Relaxed structures from a DFT study of interstitial H in amorphous In-Ga-Zn oxide (In:Ga:Zn = 2:1:1)

They can include metastable forms and reference structures, such as a clean host or a free molecule. Learned potentials proposed many of the starting structures, and made any amorphous part.

A periodic cell (Ga18HIn36O99Zn18, charge -1), relaxed in HSE06:
172
Lattice="12.9428 0 0 0 12.9428 0 0 0 12.9428" pbc="T T T"
O 8.748 11.671 0.046
O 9.234 4.011 0.123
O 6.984 8.919 0.129
O 1.866 2.708 0.192
In 12.423 9.288 0.535
O 2.457 12.519 0.459
O 10.109 1 0.665
O 9.929 8.675 0.696
Zn 5.477 10.109 0.701
In 3.62 1.366 0.768
O 12.249 2.956 0.909
In 1.54 6.26 0.899
Zn 6.944 7.18 0.871
Zn 8.481 9.963 0.923
In 4.945 4.897 1.089
O 3.664 9.494 1.184
O 11.225 11.249 1.281
O 6.059 11.83 1.308
Zn 2.604 11.117 1.773
Ga 0.931 2.917 1.923
Ga 8.81 4.59 1.852
Zn 9.388 12.427 1.924
In 7.075 2.115 1.993
O 12.349 7.787 2.019
O 6.793 4.225 2.096
O 10.751 5.259 2.051
O 5.445 6.823 2.109
O 0.822 10.228 2.125
In 10.826 2.118 2.225
O 8.305 6.403 2.17
O 5.054 1.789 2.334
O 1.003 4.742 2.259
In 10.281 7.323 2.292
O 2.344 1.938 2.678
O 3.695 4.693 2.712
O 2.266 7.094 2.749
Ga 12.397 11.474 2.657
O 9.01 2.985 2.761
O 8.343 10.681 2.842
O 7.827 0.408 2.915
In 4.122 8.166 3.027
Ga 6.718 11.799 2.99
O 0.248 0.065 3.167
Zn 12.17 4.742 3.318
O 5.307 9.899 3.266
In 0.851 8.536 3.369
O 2.974 12.029 3.435
O 10.503 0.395 3.463
O 12.398 2.772 3.503
In 6.631 5.78 3.602
Ga 2.124 5.328 3.686
Ga 1.943 0.524 3.79
In 4.156 2.996 3.81
O 11.655 10.499 4.007
O 9.959 7.951 4.257
In 9.582 10.209 4.521
O 0.346 5.718 4.569
O 5.829 7.443 4.647
O 2.808 9.077 4.631
Zn 6.491 9.29 4.586
O 5.931 12.153 4.601
In 8.854 0.934 4.728
In 12.127 1.002 4.844
In 4.104 10.979 4.821
O 2.534 4.015 4.93
O 5.508 4.463 4.921
O 7.995 5.511 5.244
O 7.294 2.242 5.279
O 0.165 8.544 5.27
O 1.278 1.179 5.443
Zn 5.845 0.917 5.497
O 4.157 1.811 5.516
H 5.782 7.299 5.636
O 8.024 9.293 5.63
Zn 8.587 7.354 5.663
Zn 11.293 7.861 5.665
O 8.786 11.963 5.719
O 10.442 1.75 5.84
Ga 12.48 10.351 5.776
Ga 7.052 3.981 5.886
In 3.958 5.737 5.933
O 12.36 12.205 6.127
O 5.421 9.989 6.234
Ga 1.994 8.59 6.326
O 3.153 12.067 6.32
Ga 0.236 5.592 6.376
O 10.806 9.78 6.354
In 2.434 2.714 6.516
Zn 1.288 12.358 6.592
O 11.535 6.37 6.833
O 1.094 10.186 6.903
In 7.189 10.876 7.014
Zn 10.264 11.574 7.035
O 1.339 6.931 7.181
O 5.54 7.058 7.186
O 5.997 12.859 7.401
O 0.778 4.174 7.463
Ga 10.074 1.742 7.623
O 3.585 4.336 7.556
O 8.884 7.536 7.647
Ga 5.034 8.806 7.64
O 6.802 4.334 7.699
Ga 4.092 12.857 7.656
O 3.225 8.871 7.775
O 8.252 1.817 8.044
O 2.874 1.332 8.055
O 10.449 0.064 8.263
O 10.51 3.357 8.329
In 7.21 6.403 8.269
Zn 12.723 7.619 8.29
O 8.849 10.716 8.312
Zn 2.201 5.411 8.479
Zn 10.45 6.12 8.493
Zn 5.081 3.673 8.582
O 6.359 9.464 8.72
Ga 6.873 0.886 8.795
Ga 9.372 8.992 8.755
O 0.039 1.613 8.885
Zn 8.49 3.582 8.887
O 11.162 8.642 8.917
In 2.142 10.291 8.94
O 3.863 11.599 8.945
In 12.367 3.72 9.198
O 8.86 5.452 9.318
O 0.438 11.502 9.321
O 5.502 1.932 9.373
O 12.27 5.886 9.44
Ga 1.779 1.488 9.512
In 11.932 0.043 9.721
O 0.925 8.596 9.674
Zn 9.146 12.168 9.8
O 6.643 6.822 10.216
O 7.372 12.792 10.223
O 2.376 5.899 10.308
In 12.281 9.895 10.272
O 1.44 3.133 10.387
O 4.698 4.294 10.439
O 8.763 8.788 10.568
O 10.747 11.264 10.577
O 2.35 0.401 10.824
O 7.77 3.354 10.775
In 6.555 9.049 10.794
O 10.112 0.774 10.854
In 0.533 6.881 10.934
In 4.165 12.11 10.898
In 4.756 6.268 11.071
O 2.596 10.7 11.143
O 11.471 3.421 11.177
O 4.547 8.273 11.178
In 8.029 5.4 11.316
In 5.86 2.54 11.392
In 2.829 4.08 11.614
O 11.761 8.311 11.668
O 5.704 10.84 11.66
O 12.734 0.342 11.781
Ga 9.939 8.094 11.829
Ga 1.351 12.111 11.908
In 9.222 2.198 11.99
In 0.114 2.355 12.01
O 9.75 6.305 12.046
O 4.977 0.645 12.074
O 0.106 10.729 12.149
In 2.982 9.015 12.212
In 10.822 12.298 12.429
In 6.905 12.514 12.39
O 0.188 5.479 12.459
O 6.342 5.734 12.587
O 1.307 8.004 12.71
O 4.478 3.187 12.842
In 11.191 4.839 12.767
O 3.36 5.764 12.837
O 7.326 1.656 12.88

A periodic cell (Ga18HIn36O99Zn18, charge -1), relaxed in r2SCAN:
172
Lattice="12.9428 0 0 0 12.9428 0 0 0 12.9428" pbc="T T T"
O 4.536 3.132 0.028
O 3.343 5.722 0.009
O 7.009 8.866 0.149
O 1.873 2.63 0.244
O 9.149 4.001 0.15
In 12.381 9.298 0.491
O 10.128 0.929 0.577
O 10.066 8.694 0.617
O 2.398 12.574 0.606
Zn 5.491 10.059 0.695
In 3.656 1.323 0.87
O 12.273 2.916 0.869
In 1.445 6.286 0.884
Zn 7.022 7.115 0.862
Zn 8.529 9.892 0.878
In 4.98 4.901 1.134
O 3.668 9.503 1.268
O 11.232 11.263 1.251
O 6.102 11.718 1.39
Ga 0.92 2.865 1.937
Ga 8.743 4.541 1.908
O 12.445 7.699 1.92
Zn 2.638 11.158 1.867
Zn 9.413 12.327 1.862
In 7.089 2.028 2.014
O 0.836 10.282 2.035
In 10.834 2.056 2.137
O 10.748 5.175 2.053
O 5.51 6.854 2.084
O 6.77 4.184 2.249
O 8.322 6.38 2.18
In 10.303 7.252 2.169
O 0.99 4.716 2.278
O 5.085 1.718 2.433
Ga 12.386 11.529 2.638
O 2.37 2.023 2.809
O 9.016 2.888 2.767
O 3.745 4.735 2.796
O 2.274 7.071 2.791
O 8.441 10.572 2.778
O 7.824 0.256 2.881
In 4.142 8.181 2.994
Ga 6.758 11.525 3.085
O 0.37 0.03 3.213
Zn 12.13 4.654 3.33
In 0.914 8.624 3.265
O 10.576 0.316 3.366
O 12.407 2.715 3.464
O 5.458 9.818 3.477
O 3.14 12.124 3.46
Ga 2.114 5.327 3.637
In 6.453 5.814 3.701
In 4.219 3.028 3.833
Ga 2.044 0.558 3.916
O 11.646 10.398 3.882
O 10.092 7.76 4.224
In 9.594 10.017 4.476
In 8.858 0.891 4.6
O 0.161 5.705 4.625
O 2.774 9.239 4.598
O 5.03 7.144 4.714
In 12.127 0.969 4.798
O 6.08 12.054 4.772
In 4.136 10.975 4.885
Zn 6.142 8.705 4.993
O 2.631 4.39 5.125
O 5.458 4.405 5.074
Zn 11.68 7.196 5.11
O 0.19 8.518 5.132
O 7.272 2.223 5.224
O 7.904 5.548 5.244
O 4.045 1.713 5.417
Zn 5.82 0.925 5.498
O 1.251 1.281 5.508
O 7.912 9.141 5.467
Ga 12.415 10.283 5.647
O 8.83 11.893 5.579
O 10.396 1.72 5.745
Zn 8.729 7.304 5.679
Ga 7.069 3.944 5.916
O 12.406 12.128 5.983
In 4.115 5.78 6.214
Ga 2.043 8.668 6.268
O 10.771 9.767 6.345
O 2.161 6.791 6.368
O 5.341 9.901 6.389
O 3.006 11.963 6.381
In 2.465 2.775 6.518
Ga 0.608 5.708 6.473
In 7.151 10.994 6.662
Zn 1.169 12.586 6.789
O 11.937 6.598 6.942
Zn 10.237 11.516 6.968
O 0.749 9.835 7.087
O 5.913 12.876 7.361
Ga 9.934 1.68 7.513
O 0.862 4.211 7.539
O 5.27 6.976 7.548
O 8.796 7.543 7.626
O 3.664 4.232 7.66
O 6.814 4.32 7.729
Ga 4.015 12.829 7.655
Zn 12.418 8.355 7.753
Ga 4.929 8.812 7.885
O 3.093 8.98 7.892
O 8.143 1.755 7.998
O 10.432 0.031 8.135
O 2.937 1.393 8.061
O 10.334 3.309 8.193
O 8.694 10.752 8.188
In 7.155 6.432 8.348
Zn 5.156 3.558 8.672
Zn 10.494 6.446 8.71
Ga 9.175 9.05 8.723
O 0.935 12.433 8.742
Ga 6.833 0.785 8.818
H 1.827 7.809 8.789
O 6.394 9.257 8.84
Zn 8.466 3.604 8.856
Zn 2.218 4.703 8.919
O 12.863 1.81 8.962
O 0.899 7.564 8.952
O 10.939 8.495 8.992
In 1.989 10.54 8.981
O 3.89 11.587 8.984
In 12.095 3.715 9.167
O 8.868 5.497 9.343
Ga 1.7 1.279 9.445
O 5.491 1.826 9.47
In 11.912 0.077 9.596
O 11.955 5.658 9.73
Zn 9.124 12.097 9.735
In 12.454 9.829 10.218
O 7.34 12.679 10.233
O 1.598 3.101 10.35
O 6.637 6.761 10.333
O 2.471 5.783 10.443
O 10.887 11.224 10.356
O 4.761 4.198 10.523
O 8.738 8.84 10.584
O 7.81 3.293 10.741
O 10.074 0.655 10.759
In 0.48 6.686 10.824
O 2.405 0.471 10.939
In 6.542 8.983 10.89
In 4.197 12.152 10.925
In 4.707 6.211 11.102
O 11.285 3.265 11.244
O 4.508 8.234 11.228
In 8.044 5.344 11.345
O 2.579 10.787 11.268
In 5.913 2.49 11.467
O 11.832 8.281 11.559
O 12.755 0.362 11.671
Ga 9.994 8.088 11.718
O 5.67 10.798 11.724
In 2.897 3.96 11.766
In 9.299 2.173 11.925
In 0.151 2.393 11.925
Ga 1.375 12.19 12.025
O 9.741 6.332 12.115
O 0.043 10.814 12.147
O 5.019 0.6 12.199
In 2.98 9.047 12.26
In 10.881 12.228 12.322
O 0.175 5.36 12.448
In 6.937 12.452 12.437
O 6.36 5.652 12.639
O 1.288 7.973 12.574
In 11.139 4.793 12.757
O 7.385 1.609 12.895
O 8.801 11.574 12.899

A periodic cell (Ga18HIn36O99Zn18, charge -1), relaxed in HSE06:
172
Lattice="12.9428 0 0 0 12.9428 0 0 0 12.9428" pbc="T T T"
O 4.55 3.123 0.007
O 3.354 5.685 0.006
O 9.166 4.003 0.143
O 1.883 2.631 0.23
O 7.009 8.868 0.159
In 12.367 9.299 0.498
O 10.124 0.945 0.583
O 10.05 8.679 0.621
O 2.418 12.58 0.607
Zn 5.491 10.066 0.7
In 3.667 1.327 0.851
O 12.289 2.893 0.868
In 1.476 6.259 0.866
Zn 7.014 7.113 0.87
Zn 8.53 9.904 0.88
In 4.99 4.882 1.127
O 11.234 11.268 1.24
O 3.666 9.499 1.27
O 6.111 11.723 1.391
Ga 0.928 2.863 1.922
Ga 8.75 4.551 1.892
O 12.425 7.735 1.93
Zn 2.634 11.16 1.871
Zn 9.405 12.347 1.869
In 7.093 2.039 2
O 10.76 5.189 2.037
In 10.833 2.069 2.135
O 5.502 6.84 2.089
O 0.832 10.278 2.053
O 6.771 4.186 2.239
O 8.335 6.378 2.167
In 10.304 7.253 2.179
O 1.004 4.711 2.268
O 5.087 1.74 2.407
Ga 12.381 11.516 2.635
O 9.018 2.904 2.745
O 2.367 2.018 2.796
O 3.752 4.718 2.784
O 2.279 7.064 2.773
O 8.44 10.598 2.786
O 7.814 0.286 2.896
In 4.146 8.177 2.994
Ga 6.763 11.553 3.085
O 0.347 0.035 3.191
In 0.927 8.61 3.249
Zn 12.142 4.65 3.319
O 10.557 0.349 3.367
O 12.397 2.714 3.459
O 5.433 9.817 3.48
O 3.113 12.117 3.477
Ga 2.124 5.321 3.624
In 6.434 5.8 3.695
In 4.219 3.022 3.82
Ga 2.016 0.557 3.89
O 11.611 10.426 3.885
O 10.094 7.76 4.224
In 9.586 10.024 4.476
In 8.859 0.901 4.608
O 0.165 5.71 4.614
O 2.782 9.229 4.601
O 5.03 7.137 4.705
In 12.124 0.967 4.787
O 6.067 12.054 4.767
In 4.13 10.973 4.883
Zn 6.123 8.716 4.993
O 2.635 4.403 5.119
O 5.455 4.405 5.064
Zn 11.697 7.213 5.111
O 0.19 8.548 5.099
O 7.287 2.227 5.245
O 7.889 5.553 5.22
O 4.065 1.746 5.418
O 7.905 9.152 5.442
Zn 5.825 0.928 5.512
O 1.256 1.293 5.487
Ga 12.403 10.289 5.641
O 8.809 11.907 5.584
Zn 8.719 7.313 5.671
O 10.403 1.691 5.761
Ga 7.066 3.956 5.904
O 12.439 12.13 5.95
In 4.111 5.784 6.207
Ga 2.038 8.669 6.265
O 10.759 9.787 6.333
O 2.16 6.795 6.363
O 5.349 9.91 6.401
O 3.023 11.966 6.377
In 2.479 2.778 6.504
Ga 0.615 5.702 6.459
In 7.15 10.996 6.644
Zn 1.183 12.599 6.774
O 11.961 6.605 6.934
Zn 10.203 11.512 6.98
O 0.734 9.816 7.079
O 5.907 12.873 7.372
Ga 9.94 1.664 7.526
O 0.871 4.205 7.523
O 5.267 6.979 7.531
O 3.668 4.235 7.647
O 8.743 7.557 7.62
O 6.823 4.33 7.716
Ga 4.011 12.82 7.666
Zn 12.428 8.344 7.784
Ga 4.917 8.811 7.885
O 3.084 8.992 7.888
O 2.926 1.389 8.049
O 8.156 1.742 8.015
O 10.448 0.019 8.151
O 10.342 3.292 8.201
O 8.669 10.74 8.189
In 7.139 6.434 8.352
Zn 5.164 3.574 8.668
Zn 10.499 6.447 8.747
Ga 9.154 9.038 8.729
O 0.927 12.444 8.726
Ga 6.834 0.782 8.822
H 1.829 7.824 8.807
Zn 8.469 3.603 8.853
Zn 2.219 4.688 8.915
O 6.353 9.236 8.879
O 12.857 1.81 9.017
O 0.913 7.558 8.977
O 10.916 8.478 8.99
In 1.96 10.542 8.978
O 3.857 11.595 8.999
In 12.086 3.704 9.177
O 8.861 5.502 9.333
Ga 1.703 1.266 9.444
O 5.511 1.843 9.466
In 11.92 0.069 9.613
O 11.984 5.643 9.722
Zn 9.134 12.101 9.745
O 7.352 12.689 10.238
O 6.626 6.742 10.331
In 12.469 9.843 10.251
O 1.617 3.081 10.357
O 10.901 11.235 10.389
O 4.768 4.202 10.523
O 2.47 5.758 10.452
O 8.726 8.832 10.591
O 10.084 0.666 10.775
O 7.818 3.301 10.751
In 0.495 6.671 10.828
O 2.396 0.444 10.933
In 6.529 8.972 10.909
In 4.187 12.13 10.937
In 4.713 6.198 11.121
O 11.308 3.269 11.256
In 8.042 5.348 11.332
O 4.519 8.207 11.299
O 2.592 10.773 11.295
In 5.922 2.483 11.455
O 11.828 8.299 11.567
O 12.757 0.35 11.689
Ga 9.992 8.087 11.721
O 5.676 10.801 11.726
In 2.915 3.941 11.75
In 9.296 2.176 11.933
In 0.159 2.377 11.922
Ga 1.382 12.179 12.038
O 9.747 6.322 12.075
O 5.02 0.595 12.178
O 0.071 10.797 12.174
In 2.973 9.039 12.274
In 10.871 12.251 12.335
In 6.932 12.452 12.431
O 0.158 5.384 12.461
O 6.368 5.647 12.64
O 1.304 7.944 12.574
In 11.139 4.797 12.748
O 7.381 1.608 12.89
O 8.794 11.594 12.91
